Relaxed structures from a DFT study of these cases:
- the reaction O-H* + Hf(NMe2)4 → O-Hf(NMe2)3* + HNMe2 (Hf(NMe2)4 = tetrakis(dimethylamido)hafnium) at a full inhibitor layer of (dimethylamino)trimethylsilane (bound by SiMe3(NMe2) + H* → SiC3H9* + C2H7N; 2.7 per nm²), less one molecule per cell, on amorphous Al2O3 with 7.2 OH per nm²
- tetrakis(dimethylamido)hafnium adsorbed on a full inhibitor layer of (dimethylamino)trimethylsilane (bound by SiMe3(NMe2) + H* → SiC3H9* + C2H7N; 2.7 per nm²), less one molecule per cell, on amorphous Al2O3 with 7.2 OH per nm²
- the reaction O-[C3H9Si]* + Hf(NMe2)4 → O-Hf(NMe2)3* + [C3H9Si]NMe2 (Hf(NMe2)4 = tetrakis(dimethylamido)hafnium) at a full inhibitor layer of (dimethylamino)trimethylsilane (bound by SiMe3(NMe2) + H* → SiC3H9* + C2H7N; 2.7 per nm²), less one molecule per cell, on amorphous Al2O3 with 7.2 OH per nm²
- tetrakis(dimethylamido)hafnium adsorbed on a full inhibitor layer of (dimethylamino)trimethylsilane (bound by SiMe3(NMe2) + H* → SiC3H9* + C2H7N; 2.7 per nm²) on amorphous Al2O3 with 7.2 OH per nm²
- the reaction O-H* + Hf(NMe2)4 → O-Hf(NMe2)3* + HNMe2 (Hf(NMe2)4 = tetrakis(dimethylamido)hafnium) at a full inhibitor layer of (dimethylamino)trimethylsilane (bound by SiMe3(NMe2) + H* → SiC3H9* + C2H7N; 2.7 per nm²) on amorphous Al2O3 with 7.2 OH per nm²
- the reaction O-[C3H9Si]* + Hf(NMe2)4 → O-Hf(NMe2)3* + [C3H9Si]NMe2 (Hf(NMe2)4 = tetrakis(dimethylamido)hafnium) at a full inhibitor layer of (dimethylamino)trimethylsilane (bound by SiMe3(NMe2) + H* → SiC3H9* + C2H7N; 2.7 per nm²) on amorphous Al2O3 with 7.2 OH per nm²

They can include metastable forms and reference structures, such as a clean host or a free molecule. Learned potentials proposed many of the starting structures, and made any amorphous part.

A slab (Al36C14H54HfN4O61Si2), relaxed in r2SCAN+rVV10 with the first 52 atoms held:
172
Lattice="10.3634 0 0 -0.0736 10.699 0 0 0 30" pbc="T T F"
H 0.559 4.656 6
H 9.607 0.713 6.199
H 5.632 10.403 6.731
O 0.467 5.129 6.829
O 9.748 10.666 6.761
H 9.216 6.821 7.071
O 5.081 10.394 7.52
H 5.85 3.325 7.611
H 1.074 0.032 7.696
O 8.667 6.339 7.703
O 9.895 2.857 7.856
O 7.309 9.059 7.923
O 7.394 1.112 8.008
O 5.21 2.731 8.013
O 2.407 3.369 8.13
Al 9.449 4.684 8.081
Al 1.776 5.05 8.104
O 2.843 6.349 8.106
Al 8.641 10.293 8.097
O 1.708 0.529 8.281
Al 1.059 2.227 8.485
Al 5.694 1.061 8.626
O 7.882 4.029 8.639
O 9.609 8.793 8.656
Al 8.473 2.212 8.85
Al 5.698 9.097 8.78
Al 8.071 7.672 8.858
O 3.776 9.044 9.201
Al 3.864 3.176 9.336
O 0.419 4.942 9.326
O 9.387 0.712 9.424
Al 3.141 7.388 9.432
O 4.031 1.361 9.509
O 6.329 7.542 9.528
Al 2.936 10.63 9.5
O 5.972 10.427 9.972
Al 6.879 4.149 10.114
O 0.801 2.328 10.245
O 5.134 4.168 10.174
Al 10.305 8.272 10.16
O 1.593 7.613 10.329
O 9.011 7.104 10.36
O 7.605 2.534 10.503
O 2.728 4.054 10.619
Al 0.226 0.58 10.739
O 4.096 6.629 10.674
Al 0.954 4.024 10.781
O 1.936 10.629 10.955
O 7.274 5.504 11.122
Al 5.875 6.843 11.183
O 9.971 9.604 11.252
Al 4.009 4.947 11.604
Al 5.881 10.124 11.636
Al 8.895 5.918 11.703
O 10.068 4.54 11.964
Al 8.013 1.824 12.093
Al 1.998 7.281 12.077
O 9.729 1.305 12.236
O 6.37 8.455 12.186
O 4.379 10.553 12.483
O 6.866 0.569 12.572
O 2.476 5.653 12.559
O 5.237 5.972 12.616
O 0.288 7.441 12.671
Al 2.546 10.408 12.685
O 4.493 3.602 12.805
Al 10.107 9.148 12.904
O 2.753 8.534 13.061
O 7.62 3.133 13.175
O 2.295 1.455 13.283
O 8.628 5.93 13.507
O 0.898 10.242 13.538
Al 0.371 1.22 13.771
Al 3.506 2.55 13.795
Al 6.019 3.349 13.797
Al 9.691 4.325 13.851
Al 7.076 8.519 13.861
Al 5.362 0.241 14.012
O 8.826 8.626 13.96
Al 2.256 5.397 14.289
Al 5.141 6.151 14.318
O 0.199 2.874 14.439
Al 9.966 7.046 14.435
O 5.069 1.915 14.489
O 0.556 5.517 14.541
O 2.605 3.73 14.803
O 6.498 7.155 14.787
O 6.613 9.997 14.759
H 1.672 3.348 14.932
O 6.035 4.726 14.927
O 3.499 6.548 14.869
Al 2.869 8.343 14.931
O 3.899 9.984 14.882
O 9.481 0.801 15.071
Al 7.648 5.639 15.09
O 1.004 8.053 15.175
O 8.639 4.174 15.373
Al 8.001 10.666 15.698
H 3.905 10.115 15.845
H 2.682 1.264 15.852
Al 9.249 2.535 15.876
O 8.86 6.785 15.917
H 0.843 8.359 16.077
O 7.566 1.625 16.222
H 8.544 7.634 16.276
H 6.774 1.969 16.637
H 1.182 0.868 16.71
O 3.108 8.559 16.683
C 2.238 1.109 16.853
O 8.214 9.451 16.92
H 4.302 2.851 16.993
H 1.2 6.199 17.021
H 2.725 0.208 17.263
H 5.77 7.527 17.313
H 2.991 7.812 17.272
O 9.971 2.658 17.441
H 10.067 5.496 17.61
N 2.404 2.247 17.708
H 7.886 4.129 17.796
C 3.802 2.532 17.925
C 0.632 5.969 17.936
H 7.171 6.615 17.93
H 5.303 10.263 17.982
C 6.501 7.455 18.123
H 4.346 1.653 18.307
H 3.279 5.91 18.313
Si 7.426 9.068 18.312
H 6.749 2.895 18.368
H 0.377 6.934 18.406
H 6.317 4.589 18.511
C 7.154 3.889 18.567
H 6.545 0.665 18.735
H 3.93 3.334 18.655
C 6.112 10.336 18.716
Hf 0.928 3.127 18.834
N 1.384 5.117 18.829
H 8.686 1.396 18.973
H 5.95 7.229 19.042
C 2.636 5.736 19.196
H 9.212 7.919 19.546
H 9.498 9.647 19.527
C 8.723 8.889 19.642
H 2.474 6.712 19.68
H 5.662 10.128 19.692
H 2.468 0.574 19.797
H 3.2 5.11 19.889
C 8.987 1.429 20.018
H 9.91 0.848 20.132
Si 7.85 3.909 20.289
H 9.419 5.812 20.332
N 9.263 2.815 20.431
N 2.001 2.479 20.544
H 7.746 6.358 20.513
H 8.227 0.951 20.651
C 2.622 1.185 20.691
H 8.324 8.954 20.657
C 8.46 5.587 20.807
H 3.712 1.269 20.85
H 6.149 2.313 21.18
H 5.591 3.973 21.222
C 6.461 3.336 21.406
H 2.227 0.622 21.557
H 1.854 4.293 21.6
C 2.329 3.31 21.675
H 3.42 3.472 21.75
C 9.66 2.763 21.856
H 8.596 5.66 21.888
H 0.132 2.075 21.961
H 9.981 3.744 22.202
H 8.832 2.414 22.485
H 6.689 3.397 22.471
H 2.026 2.872 22.644

A slab (Al36C9H39HfN3O61Si), relaxed in r2SCAN+rVV10 with the first 52 atoms held:
150
Lattice="10.3634 0 0 -0.0736 10.699 0 0 0 30" pbc="T T F"
H 0.559 4.656 6
H 9.607 0.713 6.199
H 5.632 10.403 6.731
O 0.467 5.129 6.829
O 9.748 10.666 6.761
H 9.216 6.821 7.071
O 5.081 10.394 7.52
H 5.85 3.325 7.611
H 1.074 0.032 7.696
O 8.667 6.339 7.703
O 9.895 2.857 7.856
O 7.309 9.059 7.923
O 7.394 1.112 8.008
O 5.21 2.731 8.013
O 2.407 3.369 8.13
Al 9.449 4.684 8.081
Al 1.776 5.05 8.104
O 2.843 6.349 8.106
Al 8.641 10.293 8.097
O 1.708 0.529 8.281
Al 1.059 2.227 8.485
Al 5.694 1.061 8.626
O 7.882 4.029 8.639
O 9.609 8.793 8.656
Al 8.473 2.212 8.85
Al 5.698 9.097 8.78
Al 8.071 7.672 8.858
O 3.776 9.044 9.201
Al 3.864 3.176 9.336
O 0.419 4.942 9.326
O 9.387 0.712 9.424
Al 3.141 7.388 9.432
O 4.031 1.361 9.509
O 6.329 7.542 9.528
Al 2.936 10.63 9.5
O 5.972 10.427 9.972
Al 6.879 4.149 10.114
O 0.801 2.328 10.245
O 5.134 4.168 10.174
Al 10.305 8.272 10.16
O 1.593 7.613 10.329
O 9.011 7.104 10.36
O 7.605 2.534 10.503
O 2.728 4.054 10.619
Al 0.226 0.58 10.739
O 4.096 6.629 10.674
Al 0.954 4.024 10.781
O 1.936 10.629 10.955
O 7.274 5.504 11.122
Al 5.875 6.843 11.183
O 9.971 9.604 11.252
Al 4.009 4.947 11.604
Al 5.88 10.12 11.639
Al 8.892 5.926 11.703
O 10.069 4.553 11.959
Al 8.004 1.817 12.091
Al 1.993 7.277 12.081
O 9.726 1.315 12.203
O 6.37 8.451 12.193
O 4.379 10.547 12.488
O 6.87 0.555 12.58
O 2.477 5.651 12.569
O 5.239 5.974 12.619
O 0.284 7.441 12.675
Al 2.547 10.4 12.689
O 4.485 3.607 12.812
Al 10.097 9.143 12.904
O 2.751 8.531 13.067
O 7.6 3.121 13.172
O 2.293 1.446 13.296
O 8.629 5.938 13.51
O 0.891 10.239 13.526
Al 0.37 1.223 13.718
Al 3.5 2.55 13.798
Al 6.01 3.344 13.808
Al 9.706 4.351 13.834
Al 7.071 8.515 13.871
Al 5.353 0.238 14.027
O 8.822 8.624 13.97
Al 2.263 5.396 14.304
Al 5.145 6.154 14.322
O 0.211 2.883 14.376
O 5.055 1.915 14.49
O 0.562 5.526 14.549
Al 9.965 7.052 14.455
H 1.61 3.338 14.839
O 2.573 3.711 14.808
O 6.503 7.151 14.806
O 6.6 9.986 14.779
O 9.414 0.824 14.939
O 6.035 4.725 14.933
O 3.504 6.554 14.874
Al 2.862 8.349 14.937
O 3.865 10.021 14.887
Al 7.653 5.633 15.095
O 0.998 8.058 15.189
O 8.642 4.162 15.344
Al 8.013 10.658 15.678
Al 9.214 2.509 15.762
O 8.869 6.76 15.938
H 3.878 10.115 15.856
H 0.827 8.389 16.08
O 7.565 1.619 16.223
H 8.556 7.6 16.321
O 3.101 8.6 16.68
H 2.168 0.959 16.809
H 3.841 1.566 16.878
H 6.926 1.876 16.887
O 8.359 9.484 16.899
H 1.742 6.124 17.07
O 10.08 2.497 17.249
H 3.003 7.866 17.286
H 2.78 4.718 17.399
C 3.009 1.158 17.481
H 3.333 0.188 17.885
C 2.201 5.518 17.872
H 6.323 7.438 17.922
H 5.681 10.493 18.039
H 2.924 6.164 18.404
N 2.62 2.083 18.519
H 7.882 6.809 18.493
Si 7.838 9.311 18.452
H 10.284 6.654 18.606
C 7.132 7.589 18.644
Hf 0.803 2.97 18.741
H 4.563 2.863 18.822
N 1.204 4.985 18.766
C 6.463 10.536 18.803
H 6.912 0.861 18.872
C 3.722 2.427 19.389
C 0.427 6.04 19.369
H 10.096 8.947 19.41
H 9.616 10.644 19.531
H 6.711 7.452 19.644
C 9.256 9.613 19.62
H 8.338 3.05 19.686
H 5.981 10.31 19.759
H 4.114 1.553 19.93
H 10.024 5.63 20.033
H 1.054 6.721 19.969
H 3.414 3.171 20.13
N 10.204 2.505 20.481
C 8.772 2.654 20.612
H 8.959 9.453 20.66
H 8.275 1.694 20.826
H 8.504 3.347 21.425
H 1.519 1.857 21.559
C 0.439 1.971 21.683
H 0.031 0.979 21.934
H 0.267 2.624 22.552

A molecule (C5H15NSi), relaxed in r2SCAN+rVV10:
22
C5H15NSi
Si -0.407 0.5 -0.001
C -1.846 0.422 1.19
H -2.572 1.206 0.96
H -2.377 -0.531 1.143
H -1.51 0.565 2.219
C 0.472 2.14 0.174
H -0.249 2.954 0.067
H 1.238 2.284 -0.589
H 0.944 2.243 1.153
C -1.075 0.339 -1.747
H -0.271 0.374 -2.486
H -1.778 1.142 -1.985
H -1.604 -0.607 -1.881
C 2.127 -0.658 0.107
N 0.71 -0.769 0.385
C 0.254 -2.143 0.303
H 2.698 -1.288 0.8
H 2.39 -0.979 -0.914
H 2.467 0.368 0.238
H 0.419 -2.584 -0.693
H -0.813 -2.211 0.524
H 0.782 -2.769 1.031
